Relaxed structures from a DFT study of Cu substituting for Ru at the coincidence interface of RuAl(110) with Ti-terminated TiN(111)

They can include metastable forms and reference structures, such as a clean host or a free molecule. Learned potentials proposed many of the starting structures, and made any amorphous part.

A periodic cell (Al78CuN63Ru77Ti84), relaxed in r2SCAN with the first 68 atoms held:
303
Lattice="-2.9827 8.4365 0 -17.8964 -4.2182 0 0.049 0.2962 22.4024" pbc="T T T"
N -12.57 -0.913 18.349
N -15.535 -0.338 18.343
N -14.607 4.693 18.337
N -14.542 -3.151 18.364
N -17.485 -2.55 18.403
N -9.612 -1.518 18.416
N -18.515 0.248 18.357
N -7.617 0.705 18.439
N -10.617 1.309 18.4
N -13.598 1.882 18.378
N -16.556 2.457 18.387
N -19.497 3.048 18.406
N -8.658 3.514 18.415
N -11.647 4.104 18.364
N -3.623 5.074 18.389
N -6.622 5.694 18.447
N -4.571 7.875 18.431
N -4.587 0.071 18.464
N -2.596 2.283 18.455
N -5.631 2.909 18.454
N -9.627 6.313 18.472
Ti -12.896 -2.577 19.523
Ti -15.791 -1.997 19.533
Ti -11.995 2.434 19.497
Ti -0.883 2.808 19.515
Ti -14.958 3.036 19.514
Ti -12.997 5.222 19.54
Ti -4.922 6.165 19.546
Ti -7.98 -0.923 19.558
Ti -10.929 -0.317 19.562
Ti -13.887 0.222 19.587
Ti -2.849 0.608 19.623
Ti -16.855 0.752 19.596
Ti -5.904 1.201 19.615
Ti -8.972 1.828 19.593
Ti -3.946 3.429 19.582
Ti -17.883 3.623 19.553
Ti -7.011 4.033 19.61
Ti -10.038 4.619 19.611
Ti -1.94 5.539 19.564
Ti -7.95 6.827 19.589
Ti -2.895 8.449 19.572
Ru -15.34 4.634 21.64
Ru -18.453 4.808 21.649
Ru -12.335 0.42 21.672
Ru -9.36 0.365 21.673
Ru -15.378 0.53 21.69
Ru -18.414 0.641 21.697
Ru -0.652 0.641 21.748
Ru -12.19 4.625 21.726
Ru -3.452 4.836 21.716
Ru -6.486 0.363 21.788
Ru -9.165 4.659 21.817
Ru -6.302 4.822 21.774
Al -10.859 -1.746 21.929
Al -13.932 -1.593 21.899
Al -17.003 -1.483 21.92
Ru -3.638 0.549 21.852
Al -13.752 2.548 21.922
Al -10.732 2.527 21.921
Al -16.845 2.63 21.941
Al -7.798 2.546 21.99
Al -4.996 2.647 22.024
Al -2.088 2.718 21.974
Al -19.919 2.755 21.967
Al -10.791 6.669 22.092
Al -4.99 6.977 22.1
Al -7.888 6.814 22.215
Al -16.949 -3.949 1.538
Ru -15.446 -1.878 1.532
Ru -12.422 -1.937 1.529
Al -16.933 0.249 1.504
Al -13.91 0.188 1.49
Al -10.901 0.156 1.5
Ru -15.397 2.311 1.539
Al -16.916 4.437 1.496
Al -13.892 4.382 1.509
Al -2.035 4.488 1.535
Ru -9.427 -1.961 1.603
Ru -18.442 -1.838 1.587
Al -7.955 0.176 1.602
Al -2.044 0.272 1.624
Ru -12.384 2.274 1.555
Ru -9.413 2.281 1.599
Ru -6.462 2.314 1.645
Ru -18.425 2.368 1.563
Ru -3.51 2.358 1.633
Al -10.883 4.367 1.599
Al -4.966 4.455 1.623
Ru -3.509 6.604 1.639
Al -5.015 0.221 1.678
Al -7.9 4.408 1.663
Ru -9.439 6.496 1.735
Ru -6.459 6.569 1.74
Al -13.922 -1.901 3.65
Ru -18.429 0.228 3.628
Ru -15.421 0.212 3.608
Ru -12.404 0.199 3.595
Ru -18.399 4.444 3.642
Ru -15.414 4.418 3.629
Al -16.914 -1.886 3.682
Al -10.936 -1.916 3.686
Ru -9.44 0.196 3.674
Ru -6.475 0.208 3.749
Ru -0.507 0.236 3.693
Al -19.89 2.345 3.725
Al -16.914 2.326 3.665
Al -13.918 2.311 3.659
Al -10.92 2.312 3.704
Al -2.009 2.333 3.742
Ru -12.427 4.409 3.663
Ru -9.436 4.419 3.733
Ru -3.485 4.451 3.71
Ru -3.493 0.227 3.754
Al -7.951 2.317 3.761
Al -4.977 2.33 3.78
Ru -6.452 4.437 3.755
Al -10.953 6.527 3.781
Al -7.954 6.542 3.837
Al -4.961 6.556 3.811
Al -13.896 0.212 5.621
Al -16.945 0.203 5.652
Al -10.934 0.226 5.73
Al -16.902 4.426 5.745
Ru -18.388 -1.911 5.819
Ru -15.405 -1.868 5.799
Ru -12.425 -1.89 5.771
Ru -9.458 -1.879 5.838
Al -7.966 0.23 5.834
Al -1.98 0.209 5.832
Ru -18.391 2.309 5.809
Ru -15.427 2.281 5.795
Ru -12.44 2.337 5.774
Ru -9.452 2.347 5.845
Al -19.868 4.429 5.775
Al -13.933 4.432 5.751
Al -10.956 4.445 5.801
Al -1.982 4.419 5.791
Al -4.977 0.222 5.871
Ru -6.469 2.335 5.891
Ru -3.479 2.315 5.881
Al -7.964 4.446 5.856
Al -4.961 4.432 5.859
Ru -6.46 6.546 5.907
Ru -3.461 6.53 5.87
Ru -9.463 6.557 5.898
Cu -15.428 0.184 7.712
Al -13.861 -1.948 7.842
Ru -12.501 0.255 7.77
Al -13.943 2.385 7.845
Al -16.886 -1.984 7.889
Al -10.948 -1.855 7.908
Ru -0.465 0.145 7.926
Ru -18.306 0.165 7.869
Ru -9.486 0.279 7.911
Al -16.932 2.347 7.899
Al -11.004 2.385 7.907
Ru -18.377 4.419 7.894
Ru -15.41 4.421 7.881
Ru -12.456 4.489 7.908
Ru -3.451 0.199 7.979
Ru -6.478 0.257 7.989
Al -19.84 2.27 7.97
Al -4.96 2.322 8.022
Al -1.934 2.275 7.976
Al -7.997 2.372 8.005
Ru -6.48 4.443 7.973
Ru -3.437 4.392 7.957
Ru -9.498 4.482 7.954
Al -4.948 6.499 8.007
Al -10.972 6.609 8.003
Al -7.973 6.568 8.021
Al -13.944 0.233 9.7
Al -16.851 0.088 9.836
Al -11.062 0.373 9.811
Al -19.759 4.33 9.943
Al -1.889 4.304 9.94
Al -16.839 4.416 9.902
Al -14.015 4.516 9.922
Ru -15.24 -1.895 10.046
Al -1.847 0.099 9.999
Al -4.913 0.211 10.018
Al -7.994 0.363 9.982
Al -4.984 4.421 9.97
Al -11.1 4.525 9.994
Al -8.087 4.501 9.991
Ru -12.383 -1.763 10.112
Ru -15.497 2.214 10.119
Ru -12.668 2.387 10.083
Ru -18.189 -2.019 10.157
Ru -9.493 -1.744 10.24
Ru -18.362 2.233 10.197
Ru -9.651 2.418 10.183
Ru -3.413 6.406 10.219
Ru -6.455 6.519 10.226
Ru -9.499 6.634 10.243
Ru -3.372 2.253 10.264
Ru -6.494 2.419 10.275
Ti -12.947 -2.578 12.309
Ti -16.006 -1.996 12.29
Ti -7.925 -1.065 12.349
Ti -13.89 0.229 12.321
Ti -11.799 2.436 12.3
Ti -1.049 2.822 12.341
Ti -14.837 3.023 12.287
Ti -17.902 3.622 12.344
Ti -12.866 5.227 12.321
Ti -2.004 5.733 12.349
Ti -4.984 6.302 12.319
Ti -7.951 6.833 12.327
Ti -10.873 -0.455 12.352
Ti -3.065 0.613 12.383
Ti -16.923 0.886 12.378
Ti -5.959 1.194 12.391
Ti -8.841 1.833 12.372
Ti -3.954 3.428 12.361
Ti -6.88 4.018 12.399
Ti -9.842 4.621 12.417
Ti -3.061 8.462 12.402
N -14.27 -1.451 13.449
N -12.213 0.742 13.438
N -11.237 -2.086 13.472
N -17.267 -0.822 13.483
N -9.243 0.136 13.496
N -1.371 1.168 13.513
N -15.218 1.362 13.463
N -4.314 1.768 13.549
N -18.218 1.979 13.528
N -10.192 2.951 13.547
N -13.183 3.54 13.492
N -2.341 4.006 13.508
N -16.209 4.145 13.455
N -5.282 4.596 13.526
N -19.245 4.769 13.462
N -8.239 5.173 13.536
N -11.221 5.746 13.512
N -6.285 -0.47 13.565
N -7.231 2.362 13.576
N -3.324 6.804 13.56
N -6.303 7.391 13.572
Ti -14.587 -3.135 14.643
Ti -13.545 1.864 14.65
Ti -17.563 -2.523 14.684
Ti -9.576 -1.546 14.698
Ti -12.573 -0.93 14.674
Ti -15.572 -0.324 14.667
Ti -18.57 0.298 14.704
Ti -7.615 0.676 14.742
Ti -10.571 1.275 14.689
Ti -2.645 2.295 14.721
Ti -16.534 2.49 14.677
Ti -19.527 3.113 14.71
Ti -11.566 4.092 14.722
Ti -14.57 4.696 14.668
Ti -3.642 5.131 14.717
Ti -6.617 5.709 14.725
Ti -9.578 6.295 14.731
Ti -4.633 7.93 14.749
Ti -4.643 0.083 14.771
Ti -5.607 2.892 14.758
Ti -8.573 3.497 14.764
N -12.906 -2.605 15.906
N -15.884 -2.004 15.921
N -10.922 -0.391 15.933
N -13.903 0.207 15.907
N -16.88 0.806 15.927
N -11.914 2.413 15.931
N -14.895 3.013 15.913
N -17.874 3.625 15.932
N -12.91 5.235 15.934
N -7.935 -0.99 15.979
N -2.972 0.622 15.993
N -5.95 1.224 16.007
N -8.929 1.82 15.977
N -0.977 2.821 15.955
N -3.964 3.429 15.983
N -6.944 4.042 15.999
N -9.927 4.641 15.98
N -1.971 5.635 15.958
N -4.958 6.248 15.988
N -7.936 6.848 16.005
N -2.965 8.451 15.961
Ti -14.213 -1.466 17.144
Ti -13.266 3.557 17.147
Ti -11.241 -2.058 17.17
Ti -17.206 -0.876 17.168
Ti -6.282 -0.45 17.241
Ti -9.282 0.163 17.213
Ti -12.261 0.759 17.181
Ti -1.291 1.14 17.228
Ti -15.222 1.345 17.189
Ti -18.197 1.921 17.199
Ti -7.271 2.356 17.24
Ti -10.273 2.962 17.19
Ti -2.314 3.941 17.208
Ti -16.231 4.162 17.155
Ti -5.304 4.564 17.238
Ti -19.194 4.759 17.194
Ti -11.268 5.78 17.223
Ti -3.27 6.754 17.214
Ti -6.265 7.377 17.246
Ti -4.268 1.753 17.272
Ti -8.297 5.193 17.258

A periodic cell (Al78CuN63Ru77Ti84), relaxed in r2SCAN with the first 68 atoms held:
303
Lattice="-2.9827 8.4365 0 -17.8964 -4.2182 0 0.049 0.2962 22.4024" pbc="T T T"
N -12.57 -0.913 18.349
N -15.535 -0.338 18.343
N -14.607 4.693 18.337
N -14.542 -3.151 18.364
N -17.485 -2.55 18.403
N -9.612 -1.518 18.416
N -18.515 0.248 18.357
N -7.617 0.705 18.439
N -10.617 1.309 18.4
N -13.598 1.882 18.378
N -16.556 2.457 18.387
N -19.497 3.048 18.406
N -8.658 3.514 18.415
N -11.647 4.104 18.364
N -3.623 5.074 18.389
N -6.622 5.694 18.447
N -4.571 7.875 18.431
N -4.587 0.071 18.464
N -2.596 2.283 18.455
N -5.631 2.909 18.454
N -9.627 6.313 18.472
Ti -12.896 -2.577 19.523
Ti -15.791 -1.997 19.533
Ti -11.995 2.434 19.497
Ti -0.883 2.808 19.515
Ti -14.958 3.036 19.514
Ti -12.997 5.222 19.54
Ti -4.922 6.165 19.546
Ti -7.98 -0.923 19.558
Ti -10.929 -0.317 19.562
Ti -13.887 0.222 19.587
Ti -2.849 0.608 19.623
Ti -16.855 0.752 19.596
Ti -5.904 1.201 19.615
Ti -8.972 1.828 19.593
Ti -3.946 3.429 19.582
Ti -17.883 3.623 19.553
Ti -7.011 4.033 19.61
Ti -10.038 4.619 19.611
Ti -1.94 5.539 19.564
Ti -7.95 6.827 19.589
Ti -2.895 8.449 19.572
Ru -15.34 4.634 21.64
Ru -18.453 4.808 21.649
Ru -12.335 0.42 21.672
Ru -9.36 0.365 21.673
Ru -15.378 0.53 21.69
Ru -18.414 0.641 21.697
Ru -0.652 0.641 21.748
Ru -12.19 4.625 21.726
Ru -3.452 4.836 21.716
Ru -6.486 0.363 21.788
Ru -9.165 4.659 21.817
Ru -6.302 4.822 21.774
Al -10.859 -1.746 21.929
Al -13.932 -1.593 21.899
Al -17.003 -1.483 21.92
Ru -3.638 0.549 21.852
Al -13.752 2.548 21.922
Al -10.732 2.527 21.921
Al -16.845 2.63 21.941
Al -7.798 2.546 21.99
Al -4.996 2.647 22.024
Al -2.088 2.718 21.974
Al -19.919 2.755 21.967
Al -10.791 6.669 22.092
Al -4.99 6.977 22.1
Al -7.888 6.814 22.215
Al -16.952 -3.953 1.534
Ru -15.446 -1.88 1.534
Ru -12.422 -1.936 1.526
Al -16.933 0.245 1.506
Al -13.908 0.187 1.492
Al -10.905 0.156 1.51
Ru -15.397 2.308 1.542
Al -16.915 4.435 1.488
Al -13.888 4.38 1.505
Al -2.024 4.482 1.533
Ru -9.428 -1.962 1.602
Ru -18.441 -1.843 1.587
Al -7.952 0.176 1.606
Al -2.046 0.266 1.628
Ru -12.384 2.27 1.555
Ru -9.414 2.278 1.6
Ru -6.462 2.31 1.644
Ru -3.509 2.35 1.635
Ru -18.423 2.362 1.56
Al -10.888 4.366 1.591
Al -4.967 4.45 1.621
Ru -3.507 6.599 1.639
Al -5.014 0.218 1.685
Al -7.899 4.405 1.661
Ru -9.44 6.498 1.737
Ru -6.459 6.565 1.738
Al -13.921 -1.904 3.643
Ru -18.415 0.222 3.644
Ru -15.421 0.207 3.607
Ru -12.418 0.194 3.615
Ru -18.399 4.438 3.633
Ru -15.41 4.417 3.62
Al -16.918 -1.893 3.679
Al -10.933 -1.913 3.683
Ru -9.44 0.196 3.675
Ru -0.506 0.227 3.693
Al -19.888 2.337 3.723
Al -16.914 2.321 3.66
Al -13.914 2.306 3.658
Al -10.923 2.305 3.708
Al -2.005 2.324 3.742
Ru -12.427 4.406 3.665
Ru -9.451 4.415 3.716
Ru -3.469 4.444 3.69
Ru -6.474 0.212 3.756
Ru -3.491 0.22 3.761
Al -7.948 2.317 3.769
Al -4.978 2.325 3.786
Ru -6.454 4.431 3.751
Al -10.952 6.531 3.781
Al -7.953 6.54 3.841
Al -4.965 6.547 3.812
Al -16.921 0.192 5.71
Al -13.928 0.208 5.677
Al -10.927 0.224 5.731
Al -16.901 4.418 5.736
Ru -18.389 -1.926 5.82
Ru -15.405 -1.916 5.757
Ru -12.424 -1.895 5.763
Ru -9.455 -1.881 5.837
Al -7.957 0.235 5.835
Al -1.98 0.189 5.838
Ru -18.392 2.298 5.804
Ru -15.427 2.313 5.759
Ru -12.442 2.333 5.779
Ru -9.452 2.343 5.85
Al -19.872 4.411 5.772
Al -13.924 4.434 5.755
Al -10.951 4.442 5.807
Al -7.999 4.439 5.801
Al -4.925 4.423 5.79
Al -1.99 4.406 5.79
Al -4.979 0.216 5.877
Ru -3.474 2.305 5.882
Ru -6.466 2.376 5.937
Ru -6.46 6.492 5.944
Ru -3.462 6.517 5.867
Ru -9.461 6.553 5.899
Al -13.883 -1.912 7.834
Ru -15.426 0.179 7.777
Ru -12.442 0.249 7.775
Al -13.977 2.34 7.848
Al -16.851 -1.951 7.888
Al -10.942 -1.878 7.906
Ru -18.389 0.146 7.883
Ru -0.446 0.164 7.929
Ru -9.478 0.253 7.911
Al -16.916 2.289 7.892
Al -10.99 2.377 7.91
Ru -18.37 4.389 7.88
Ru -15.414 4.431 7.868
Cu -6.488 4.445 7.943
Ru -12.447 4.465 7.916
Ru -3.441 0.161 7.984
Ru -6.483 0.267 7.999
Al -19.856 2.261 7.967
Al -8.024 2.328 8.007
Al -4.921 2.259 8.022
Al -1.954 2.259 7.976
Ru -3.513 4.383 7.954
Ru -9.434 4.47 7.96
Al -4.907 6.536 8.001
Al -10.964 6.585 7.998
Al -8.014 6.603 8.019
Al -13.942 0.224 9.698
Al -16.846 0.063 9.819
Al -11.044 0.366 9.819
Al -19.742 4.324 9.945
Al -1.933 4.289 9.944
Al -16.834 4.39 9.89
Al -14.025 4.491 9.919
Al -1.85 0.088 9.998
Al -4.901 0.187 10.014
Al -7.994 0.353 9.992
Al -4.966 4.405 10.003
Al -11.088 4.513 9.993
Ru -15.209 -1.947 10.063
Ru -12.36 -1.764 10.125
Ru -15.529 2.216 10.143
Ru -12.663 2.378 10.095
Al -8.131 4.49 10.054
Ru -18.203 -2.033 10.165
Ru -9.484 -1.766 10.24
Ru -18.386 2.199 10.199
Ru -9.638 2.407 10.178
Ru -6.478 2.424 10.232
Ru -3.431 6.406 10.207
Ru -6.464 6.458 10.181
Ru -9.495 6.635 10.234
Ru -3.386 2.234 10.259
Ti -12.955 -2.582 12.299
Ti -16.008 -1.989 12.291
Ti -13.89 0.23 12.324
Ti -11.802 2.436 12.304
Ti -1.045 2.825 12.34
Ti -14.828 3.023 12.304
Ti -17.895 3.629 12.332
Ti -12.868 5.229 12.319
Ti -2.001 5.736 12.349
Ti -4.983 6.301 12.319
Ti -7.953 6.828 12.322
Ti -7.928 -1.061 12.355
Ti -10.877 -0.457 12.357
Ti -3.064 0.619 12.382
Ti -16.917 0.894 12.367
Ti -5.968 1.199 12.358
Ti -8.845 1.832 12.378
Ti -3.95 3.429 12.373
Ti -6.876 4.028 12.409
Ti -9.85 4.624 12.429
Ti -3.063 8.468 12.399
N -12.213 0.742 13.441
N -11.239 -2.085 13.475
N -14.27 -1.45 13.451
N -17.267 -0.817 13.483
N -9.244 0.137 13.499
N -1.372 1.17 13.511
N -15.217 1.362 13.468
N -4.318 1.765 13.544
N -18.217 1.982 13.525
N -10.191 2.95 13.549
N -13.181 3.541 13.498
N -2.338 4.009 13.509
N -16.209 4.147 13.459
N -5.279 4.599 13.528
N -19.244 4.774 13.46
N -8.24 5.174 13.538
N -11.223 5.748 13.517
N -6.283 -0.466 13.557
N -7.232 2.363 13.565
N -3.325 6.808 13.555
N -6.304 7.394 13.561
Ti -14.589 -3.134 14.642
Ti -17.566 -2.52 14.686
Ti -9.573 -1.545 14.701
Ti -12.574 -0.931 14.674
Ti -15.574 -0.321 14.668
Ti -18.57 0.302 14.701
Ti -7.611 0.679 14.74
Ti -10.571 1.275 14.691
Ti -13.543 1.862 14.656
Ti -2.643 2.298 14.722
Ti -16.535 2.492 14.677
Ti -19.527 3.116 14.706
Ti -11.567 4.093 14.725
Ti -14.569 4.701 14.672
Ti -3.643 5.133 14.716
Ti -6.616 5.712 14.724
Ti -9.576 6.296 14.732
Ti -4.633 7.931 14.746
Ti -4.642 0.086 14.765
Ti -5.609 2.892 14.753
Ti -8.572 3.5 14.766
N -12.907 -2.606 15.907
N -15.885 -2.004 15.921
N -10.922 -0.391 15.934
N -13.903 0.207 15.909
N -16.881 0.807 15.927
N -11.913 2.413 15.934
N -14.895 3.014 15.915
N -17.875 3.625 15.931
N -12.91 5.236 15.936
N -7.933 -0.989 15.978
N -2.973 0.623 15.991
N -5.949 1.225 16.003
N -8.927 1.82 15.976
N -0.978 2.823 15.954
N -3.965 3.43 15.982
N -6.943 4.042 15.998
N -9.926 4.643 15.981
N -1.971 5.638 15.957
N -4.958 6.25 15.986
N -7.936 6.85 16.002
N -2.966 8.452 15.959
Ti -14.213 -1.466 17.144
Ti -13.266 3.557 17.149
Ti -11.241 -2.057 17.171
Ti -17.206 -0.876 17.168
Ti -6.282 -0.45 17.239
Ti -9.281 0.164 17.214
Ti -12.261 0.759 17.183
Ti -1.292 1.14 17.227
Ti -15.222 1.345 17.189
Ti -18.197 1.922 17.198
Ti -7.271 2.356 17.241
Ti -10.272 2.963 17.19
Ti -2.313 3.941 17.208
Ti -16.231 4.163 17.155
Ti -5.304 4.565 17.236
Ti -19.194 4.759 17.193
Ti -11.268 5.781 17.223
Ti -3.27 6.755 17.213
Ti -6.266 7.378 17.246
Ti -4.268 1.754 17.269
Ti -8.296 5.193 17.258

A periodic cell (Al78CuN63Ru77Ti84), relaxed in r2SCAN with the first 68 atoms held:
303
Lattice="-2.9827 8.4365 0 -17.8964 -4.2182 0 0.049 0.2962 22.4024" pbc="T T T"
N -12.57 -0.913 18.349
N -15.535 -0.338 18.343
N -14.607 4.693 18.337
N -14.542 -3.151 18.364
N -17.485 -2.55 18.403
N -9.612 -1.518 18.416
N -18.515 0.248 18.357
N -7.617 0.705 18.439
N -10.617 1.309 18.4
N -13.598 1.882 18.378
N -16.556 2.457 18.387
N -19.497 3.048 18.406
N -8.658 3.514 18.415
N -11.647 4.104 18.364
N -3.623 5.074 18.389
N -6.622 5.694 18.447
N -4.571 7.875 18.431
N -4.587 0.071 18.464
N -2.596 2.283 18.455
N -5.631 2.909 18.454
N -9.627 6.313 18.472
Ti -12.896 -2.577 19.523
Ti -15.791 -1.997 19.533
Ti -11.995 2.434 19.497
Ti -0.883 2.808 19.515
Ti -14.958 3.036 19.514
Ti -12.997 5.222 19.54
Ti -4.922 6.165 19.546
Ti -7.98 -0.923 19.558
Ti -10.929 -0.317 19.562
Ti -13.887 0.222 19.587
Ti -2.849 0.608 19.623
Ti -16.855 0.752 19.596
Ti -5.904 1.201 19.615
Ti -8.972 1.828 19.593
Ti -3.946 3.429 19.582
Ti -17.883 3.623 19.553
Ti -7.011 4.033 19.61
Ti -10.038 4.619 19.611
Ti -1.94 5.539 19.564
Ti -7.95 6.827 19.589
Ti -2.895 8.449 19.572
Ru -15.34 4.634 21.64
Ru -18.453 4.808 21.649
Ru -12.335 0.42 21.672
Ru -9.36 0.365 21.673
Ru -15.378 0.53 21.69
Ru -18.414 0.641 21.697
Ru -0.652 0.641 21.748
Ru -12.19 4.625 21.726
Ru -3.452 4.836 21.716
Ru -6.486 0.363 21.788
Ru -9.165 4.659 21.817
Ru -6.302 4.822 21.774
Al -10.859 -1.746 21.929
Al -13.932 -1.593 21.899
Al -17.003 -1.483 21.92
Ru -3.638 0.549 21.852
Al -13.752 2.548 21.922
Al -10.732 2.527 21.921
Al -16.845 2.63 21.941
Al -7.798 2.546 21.99
Al -4.996 2.647 22.024
Al -2.088 2.718 21.974
Al -19.919 2.755 21.967
Al -10.791 6.669 22.092
Al -4.99 6.977 22.1
Al -7.888 6.814 22.215
Al -16.949 -3.951 1.524
Ru -15.447 -1.876 1.534
Ru -12.424 -1.933 1.527
Al -16.936 0.248 1.507
Al -13.908 0.19 1.492
Al -10.908 0.158 1.509
Ru -15.399 2.311 1.541
Al -16.918 4.437 1.489
Al -13.89 4.382 1.505
Al -2.034 4.485 1.547
Ru -9.43 -1.961 1.602
Ru -18.444 -1.839 1.587
Al -7.964 0.178 1.591
Al -2.048 0.27 1.621
Ru -12.385 2.274 1.555
Ru -9.417 2.283 1.599
Ru -6.463 2.319 1.647
Ru -18.425 2.363 1.56
Ru -3.511 2.358 1.631
Al -10.886 4.368 1.6
Al -4.968 4.455 1.631
Ru -3.509 6.597 1.641
Al -5.016 0.223 1.674
Al -7.9 4.41 1.667
Ru -9.442 6.496 1.735
Ru -6.461 6.569 1.738
Al -13.924 -1.9 3.645
Ru -18.42 0.225 3.646
Ru -15.422 0.213 3.606
Ru -12.419 0.199 3.615
Ru -18.404 4.442 3.633
Ru -15.415 4.422 3.621
Al -16.919 -1.885 3.68
Al -10.937 -1.91 3.683
Ru -9.445 0.199 3.673
Ru -6.492 0.208 3.726
Ru -0.497 0.233 3.675
Al -19.894 2.333 3.724
Al -16.918 2.325 3.66
Al -13.918 2.31 3.656
Al -10.924 2.312 3.706
Al -2.013 2.332 3.747
Ru -12.432 4.408 3.665
Ru -9.442 4.421 3.733
Ru -3.487 4.443 3.718
Ru -3.495 0.229 3.75
Al -7.955 2.323 3.762
Al -4.98 2.33 3.786
Ru -6.456 4.44 3.76
Al -10.959 6.526 3.78
Al -7.953 6.545 3.841
Al -4.967 6.553 3.812
Al -16.921 0.201 5.703
Al -13.927 0.214 5.677
Al -10.927 0.232 5.738
Al -16.911 4.425 5.739
Ru -18.393 -1.915 5.822
Ru -15.409 -1.908 5.76
Ru -12.426 -1.888 5.764
Ru -9.462 -1.876 5.838
Al -7.963 0.234 5.827
Al -5.02 0.222 5.808
Al -1.947 0.208 5.776
Ru -18.399 2.304 5.804
Ru -15.429 2.32 5.758
Ru -12.445 2.34 5.776
Ru -9.456 2.351 5.846
Al -19.883 4.42 5.774
Al -13.934 4.44 5.753
Al -10.961 4.45 5.805
Al -1.997 4.407 5.798
Ru -6.476 2.338 5.894
Ru -3.483 2.27 5.922
Al -4.967 4.429 5.862
Al -7.968 4.457 5.857
Ru -3.468 6.526 5.869
Ru -9.467 6.563 5.897
Ru -6.463 6.591 5.944
Al -13.889 -1.903 7.835
Ru -15.424 0.189 7.771
Ru -12.44 0.258 7.78
Al -13.983 2.349 7.848
Al -16.865 -1.948 7.887
Al -10.942 -1.855 7.911
Ru -18.368 0.175 7.878
Cu -3.453 0.191 7.947
Ru -0.528 0.164 7.932
Ru -9.455 0.278 7.915
Al -16.917 2.314 7.888
Al -11.002 2.379 7.909
Ru -18.395 4.401 7.884
Ru -15.427 4.444 7.868
Ru -12.471 4.475 7.911
Ru -6.42 0.254 7.989
Al -19.866 2.277 7.966
Al -1.917 2.312 7.979
Al -7.987 2.375 8.004
Al -5.012 2.373 8.019
Ru -3.453 4.372 7.966
Ru -9.509 4.467 7.959
Ru -6.499 4.474 7.976
Al -8.015 6.532 8.014
Al -4.912 6.466 8.005
Al -10.97 6.597 8
Al -13.948 0.237 9.698
Al -16.841 0.081 9.816
Al -11.037 0.379 9.819
Al -19.765 4.34 9.938
Al -16.845 4.408 9.888
Al -14.035 4.506 9.922
Al -7.975 0.361 9.98
Al -1.913 4.3 9.955
Al -5.01 4.437 9.971
Al -11.106 4.521 9.994
Al -8.082 4.504 9.994
Ru -15.218 -1.933 10.062
Ru -12.365 -1.749 10.127
Al -1.809 0.103 10.054
Al -4.943 0.215 10.05
Ru -15.535 2.233 10.141
Ru -12.67 2.389 10.095
Ru -18.211 -2.011 10.157
Ru -9.483 -1.746 10.241
Ru -18.39 2.229 10.199
Ru -3.403 2.233 10.227
Ru -9.642 2.422 10.185
Ru -3.427 6.401 10.213
Ru -9.489 6.628 10.233
Ru -6.454 6.573 10.187
Ru -6.489 2.421 10.269
Ti -12.951 -2.583 12.299
Ti -16.003 -1.991 12.293
Ti -7.928 -1.065 12.35
Ti -13.887 0.228 12.324
Ti -11.798 2.436 12.302
Ti -14.825 3.022 12.304
Ti -3.945 3.425 12.334
Ti -17.891 3.625 12.33
Ti -12.866 5.226 12.32
Ti -4.98 6.303 12.316
Ti -7.956 6.835 12.331
Ti -10.876 -0.459 12.355
Ti -3.068 0.606 12.389
Ti -16.916 0.889 12.367
Ti -5.96 1.197 12.401
Ti -8.84 1.832 12.372
Ti -1.039 2.823 12.351
Ti -6.881 4.015 12.404
Ti -9.842 4.621 12.417
Ti -1.997 5.732 12.354
Ti -3.053 8.464 12.41
N -12.211 0.741 13.441
N -11.238 -2.086 13.475
N -14.267 -1.452 13.451
N -17.265 -0.821 13.484
N -9.242 0.135 13.497
N -1.37 1.165 13.514
N -15.215 1.36 13.467
N -4.312 1.77 13.546
N -18.212 1.98 13.526
N -10.189 2.951 13.548
N -13.178 3.54 13.497
N -2.338 4.004 13.503
N -16.206 4.145 13.46
N -5.279 4.594 13.519
N -19.237 4.771 13.462
N -8.238 5.172 13.535
N -11.22 5.746 13.513
N -6.285 -0.471 13.565
N -7.231 2.363 13.577
N -3.323 6.805 13.556
N -6.302 7.39 13.569
Ti -14.587 -3.136 14.643
Ti -17.563 -2.523 14.69
Ti -9.574 -1.546 14.7
Ti -12.572 -0.931 14.674
Ti -15.573 -0.322 14.668
Ti -18.568 0.299 14.703
Ti -7.614 0.675 14.743
Ti -10.569 1.274 14.689
Ti -13.541 1.862 14.655
Ti -2.645 2.298 14.717
Ti -16.533 2.49 14.677
Ti -19.524 3.111 14.708
Ti -11.565 4.093 14.724
Ti -14.566 4.699 14.673
Ti -3.64 5.127 14.708
Ti -6.616 5.711 14.723
Ti -9.576 6.294 14.73
Ti -4.632 7.928 14.749
Ti -4.64 0.083 14.772
Ti -5.602 2.895 14.754
Ti -8.571 3.498 14.765
N -12.905 -2.606 15.907
N -15.883 -2.005 15.922
N -10.921 -0.391 15.934
N -13.902 0.206 15.909
N -16.88 0.806 15.927
N -11.911 2.413 15.933
N -14.894 3.013 15.915
N -17.873 3.624 15.931
N -12.909 5.235 15.936
N -7.933 -0.99 15.979
N -2.971 0.623 15.992
N -5.949 1.225 16.006
N -8.928 1.82 15.977
N -0.977 2.822 15.954
N -3.963 3.429 15.981
N -6.942 4.041 15.998
N -9.926 4.641 15.98
N -1.971 5.636 15.957
N -4.956 6.246 15.986
N -7.934 6.848 16.004
N -2.964 8.45 15.96
Ti -14.213 -1.466 17.144
Ti -13.266 3.557 17.149
Ti -11.24 -2.057 17.171
Ti -17.206 -0.876 17.168
Ti -6.281 -0.45 17.24
Ti -9.281 0.164 17.214
Ti -12.26 0.759 17.183
Ti -1.291 1.14 17.228
Ti -15.222 1.345 17.189
Ti -18.197 1.921 17.198
Ti -7.27 2.355 17.241
Ti -10.272 2.962 17.19
Ti -2.313 3.941 17.207
Ti -16.231 4.162 17.155
Ti -5.304 4.565 17.235
Ti -19.194 4.758 17.194
Ti -11.268 5.78 17.223
Ti -3.269 6.754 17.213
Ti -6.265 7.377 17.247
Ti -4.268 1.754 17.271
Ti -8.296 5.193 17.258
